Relaxed surfaces of PtCuZn2 (Fm-3m)

Miller indices refer to the conventional cell with roughly a = 6.0 Å. A slab's termination, or an adsorbate's site, needn't be the most stable one. Unless it was free, the lattice is the bulk crystal's, which may come from another functional.

A (110) slab (7 Cu, 7 Pt and 14 Zn atoms), relaxed in r2SCAN+rVV10:
28
Lattice="4.2206 0 0 0 5.9688 0 0 0 26.8817" pbc="T T F"
Zn 2.11 1.456 6.976
Zn 2.11 4.513 6.976
Pt 0 0 7.248
Cu 0 2.984 7.255
Pt 2.11 2.984 9.132
Cu 2.11 0 9.208
Zn 0 1.497 9.288
Zn 0 4.472 9.288
Zn 2.11 1.514 11.298
Zn 2.11 4.454 11.298
Pt 0 0 11.363
Cu 0 2.984 11.35
Cu 2.11 0 13.441
Zn 0 1.51 13.441
Pt 2.11 2.984 13.441
Zn 0 4.459 13.441
Pt 0 0 15.518
Cu 0 2.984 15.531
Zn 2.11 1.514 15.584
Zn 2.11 4.454 15.584
Zn 0 1.497 17.594
Zn 0 4.472 17.594
Cu 2.11 0 17.673
Pt 2.11 2.984 17.749
Pt 0 0 19.634
Cu 0 2.984 19.627
Zn 2.11 1.456 19.906
Zn 2.11 4.513 19.906

A (111) slab (10 Cu, 10 Pt and 20 Zn atoms), relaxed in r2SCAN+rVV10 with the first 22 atoms held:
40
Lattice="4.2206 0 0 0 7.3102 0 0 0 31.4504" pbc="T T F"
Zn 0 0 11.418
Zn 2.11 3.655 11.418
Pt 0 2.437 12.279
Pt 2.11 6.092 12.279
Zn 2.11 1.218 13.141
Zn 0 4.873 13.141
Cu 0 0 14.002
Cu 2.11 3.655 14.002
Zn 0 2.437 14.864
Zn 2.11 6.092 14.864
Pt 2.11 1.218 15.725
Pt 0 4.873 15.725
Zn 0 0 16.587
Zn 2.11 3.655 16.587
Cu 0 2.437 17.448
Cu 2.11 6.092 17.448
Zn 2.11 1.218 18.31
Zn 0 4.873 18.31
Pt 0 0 19.171
Pt 2.11 3.655 19.171
Zn 0 2.437 20.033
Zn 2.11 6.092 20.033
Cu 0 2.416 7.491
Zn 2.11 1.094 7.893
Zn 0 4.915 8.036
Pt 2.11 3.562 8.762
Pt 0 0.046 8.86
Zn 2.11 6.033 9.53
Zn 0 2.481 9.823
Cu 2.11 1.153 10.578
Cu 0 4.937 10.597
Cu 2.11 1.284 20.873
Cu 0 4.81 20.853
Zn 0 7.266 21.627
Zn 2.11 3.714 21.921
Pt 0 2.391 22.59
Pt 2.11 6.185 22.689
Zn 0 4.832 23.414
Zn 2.11 1.343 23.558
Cu 0 0.021 23.959

A (331) slab (16 Cu, 16 Pt and 32 Zn atoms), relaxed in r2SCAN+rVV10 with the first 22 atoms held:
64
Lattice="8.4411 0 0 2.1103 9.1985 0 0 0 25.1747" pbc="T T F"
Zn 2.11 5.325 10.876
Zn 6.331 5.325 10.876
Cu 4.221 3.873 11.218
Cu 8.441 3.873 11.218
Zn 2.11 2.421 11.56
Zn 6.331 2.421 11.56
Pt 4.221 0.968 11.903
Pt 8.441 0.968 11.903
Zn 4.221 8.714 12.245
Zn 8.441 8.714 12.245
Cu 2.11 7.262 12.587
Cu 6.331 7.262 12.587
Zn 4.221 5.81 12.93
Zn 8.441 5.81 12.93
Pt 2.11 4.357 13.272
Pt 6.331 4.357 13.272
Zn 4.221 2.905 13.614
Zn 8.441 2.905 13.614
Cu 2.11 1.452 13.957
Cu 6.331 1.452 13.957
Zn 0 0 14.299
Zn 4.221 0 14.299
Cu 4.239 2.684 7.456
Zn 2.068 1.362 7.568
Zn 6.414 1.365 7.561
Pt 6.354 9.185 7.922
Zn 4.264 7.692 8.006
Zn 8.439 7.696 7.996
Pt 2.13 9.095 8.034
Zn 4.237 4.966 8.544
Cu 2.098 6.339 8.557
Cu 6.372 6.355 8.567
Zn 8.453 4.806 8.698
Pt 2.203 3.475 9.106
Pt 6.268 3.47 9.102
Zn 8.455 2.079 9.374
Zn 4.231 1.902 9.636
Cu 2.044 0.461 9.924
Cu 6.401 0.451 9.922
Zn 6.323 8.23 10.242
Zn 2.117 8.173 10.32
Pt 4.232 6.736 10.502
Pt 8.431 6.752 10.497
Pt 4.209 7.788 14.672
Pt 8.451 7.772 14.677
Zn 2.118 6.294 14.932
Zn 6.324 6.351 14.855
Cu 4.287 4.864 15.251
Cu 8.371 4.874 15.253
Zn 2.1 3.424 15.539
Zn 6.317 3.246 15.801
Pt 4.128 1.85 16.069
Pt 8.504 1.855 16.073
Zn 6.319 0.519 16.477
Zn 2.094 0.36 16.631
Cu 2.07 8.169 16.608
Cu 6.343 8.185 16.617
Pt 6.311 5.429 17.141
Zn 4.177 6.832 17.169
Zn 8.443 6.828 17.179
Pt 2.087 5.339 17.253
Zn 4.263 3.964 17.607
Zn 8.358 3.961 17.614
Cu 2.092 2.642 17.718

A (211) slab (9 Cu, 9 Pt and 18 Zn atoms), relaxed in r2SCAN+rVV10:
36
Lattice="4.2206 0 0 0 10.3382 0 0 0 23.967" pbc="T T F"
Zn 0 2.466 7.195
Zn 0 7.699 7.262
Cu 0 5.143 7.377
Pt 0 10.293 7.398
Zn 2.11 4.008 8.04
Cu 2.11 1.439 8.247
Pt 2.11 6.586 8.234
Zn 2.11 9.198 8.204
Pt 0 3.48 9.544
Zn 0 6.072 9.62
Zn 0 0.893 9.68
Cu 0 8.673 9.656
Zn 2.11 2.513 10.72
Cu 2.11 5.064 10.681
Zn 2.11 7.657 10.684
Pt 2.11 10.244 10.787
Zn 0 4.308 11.938
Cu 0 1.723 11.983
Pt 0 6.892 11.983
Zn 0 9.477 12.029
Zn 2.11 0.933 13.247
Pt 2.11 3.54 13.18
Zn 2.11 6.127 13.283
Cu 2.11 8.72 13.286
Zn 0 2.553 14.287
Cu 0 5.112 14.311
Zn 0 7.712 14.347
Pt 0 10.304 14.423
Cu 2.11 2.007 15.72
Pt 2.11 7.198 15.733
Zn 2.11 4.586 15.763
Zn 2.11 9.777 15.927
Pt 0 3.491 16.569
Cu 0 8.641 16.59
Zn 0 6.085 16.705
Zn 0 0.98 16.772
